Relaxed crystal structures

Cs4TeS5 (P1), relaxed in r2SCAN+rVV10:
{"group": "P1", "cell": {"a": 11.127, "b": 11.155, "c": 6.754, "alpha": 66.88, "beta": 67.38, "gamma": 93.18}, "sites": [["Cs", "1a", 0.871, 0.7, 0.858], ["Cs", "1a", 0.3637, 0.1817, 0.8948], ["Cs", "1a", 0.1364, 0.7592, 0.1992], ["Cs", "1a", 0.6404, 0.2474, 0.229], ["Cs", "1a", 0.5457, 0.8741, 0.1493], ["Cs", "1a", 0.0518, 0.3714, 0.1567], ["Cs", "1a", 0.4897, 0.6069, 0.8101], ["Cs", "1a", 0.9864, 0.1024, 0.81], ["Te", "1a", 0.3067, 0.4715, 0.4552], ["Te", "1a", 0.7739, 0.4422, 0.5782], ["S", "1a", 0.5445, 0.5273, 0.3425], ["S", "1a", 0.3022, 0.2879, 0.3524], ["S", "1a", 0.9592, 0.4437, 0.6824], ["S", "1a", 0.713, 0.2052, 0.6962], ["S", "1a", 0.8205, 0.9556, 0.4243], ["S", "1a", 0.0208, 0.0186, 0.3443], ["S", "1a", 0.8045, 0.7972, 0.3367], ["S", "1a", 0.2818, 0.9138, 0.5878], ["S", "1a", 0.4398, 0.9339, 0.6755], ["S", "1a", 0.2222, 0.7119, 0.6726]]}

Cs7RbTe2S10 (P1), relaxed in r2SCAN+rVV10:
{"group": "P1", "cell": {"a": 11.109, "b": 11.133, "c": 6.719, "alpha": 66.52, "beta": 66.86, "gamma": 92.66}, "sites": [["Cs", "1a", 0.871, 0.7, 0.858], ["Cs", "1a", 0.362, 0.182, 0.8834], ["Cs", "1a", 0.1344, 0.7604, 0.195], ["Cs", "1a", 0.6382, 0.2457, 0.2256], ["Cs", "1a", 0.5489, 0.8745, 0.1346], ["Cs", "1a", 0.0476, 0.3721, 0.1494], ["Rb", "1a", 0.4883, 0.6062, 0.7993], ["Cs", "1a", 0.9875, 0.1043, 0.8032], ["Te", "1a", 0.3059, 0.4756, 0.4387], ["Te", "1a", 0.769, 0.4454, 0.5749], ["S", "1a", 0.5425, 0.5279, 0.3397], ["S", "1a", 0.3054, 0.2953, 0.3254], ["S", "1a", 0.9558, 0.4448, 0.6757], ["S", "1a", 0.7123, 0.208, 0.6898], ["S", "1a", 0.8167, 0.9571, 0.4263], ["S", "1a", 0.0185, 0.019, 0.3405], ["S", "1a", 0.798, 0.7961, 0.3455], ["S", "1a", 0.2846, 0.9099, 0.5806], ["S", "1a", 0.4418, 0.927, 0.6708], ["S", "1a", 0.2253, 0.7072, 0.6693]]}

Cs4TeS5 (P1), relaxed in r2SCAN:
{"group": "P1", "cell": {"a": 11.364, "b": 11.389, "c": 6.827, "alpha": 66.82, "beta": 67.32, "gamma": 93.54}, "sites": [["Cs", "1a", 0.871, 0.7, 0.858], ["Cs", "1a", 0.3611, 0.1817, 0.8974], ["Cs", "1a", 0.1358, 0.7564, 0.2075], ["Cs", "1a", 0.6353, 0.2462, 0.239], ["Cs", "1a", 0.5439, 0.8732, 0.1585], ["Cs", "1a", 0.0496, 0.3709, 0.16], ["Cs", "1a", 0.4916, 0.6071, 0.8085], ["Cs", "1a", 0.9837, 0.1031, 0.8096], ["Te", "1a", 0.3083, 0.4704, 0.4547], ["Te", "1a", 0.773, 0.4382, 0.5862], ["S", "1a", 0.5411, 0.5278, 0.3424], ["S", "1a", 0.3001, 0.2909, 0.3535], ["S", "1a", 0.9536, 0.4415, 0.6893], ["S", "1a", 0.7084, 0.2057, 0.7062], ["S", "1a", 0.8232, 0.953, 0.422], ["S", "1a", 0.0194, 0.0177, 0.3421], ["S", "1a", 0.8073, 0.7982, 0.3347], ["S", "1a", 0.2823, 0.9092, 0.5974], ["S", "1a", 0.4366, 0.9305, 0.6846], ["S", "1a", 0.2228, 0.7113, 0.6804]]}

Cs4TeS5 (Pmn21), relaxed in r2SCAN+rVV10:
{"group": "Pmn2_1", "cell": {"a": 7.698, "b": 11.109, "c": 8.053}, "sites": [["Cs", "2a", 0, 0.1888, 0.175], ["Cs", "2a", 0, 0.8477, 0.3669], ["Cs", "2a", 0, 0.3256, 0.6695], ["Cs", "2a", 0, 0.6446, 0.8985], ["Te", "2a", 0, 0.9698, 0.8247], ["S", "4b", 0.2394, 0.9163, 0.0051], ["S", "2a", 0, 0.5421, 0.3653], ["S", "4b", 0.2178, 0.5857, 0.5074]]}

Cs4TeS5 (Pmc21), relaxed in r2SCAN+rVV10:
{"group": "Pmc2_1", "cell": {"a": 10.255, "b": 4.567, "c": 14.691}, "sites": [["Cs", "4c", 0.6957, 0.9523, 0.124], ["Cs", "4c", 0.7964, 0.5353, 0.8759], ["Te", "2a", 0, 0.3701, 0.1248], ["S", "2a", 0, 0.0432, 0.995], ["S", "2a", 0, 0.0197, 0.2489], ["S", "2b", 0.5, 0.2127, 0.8703], ["S", "2b", 0.5, 0.4494, 0.9926], ["S", "2b", 0.5, 0.4993, 0.7589]]}
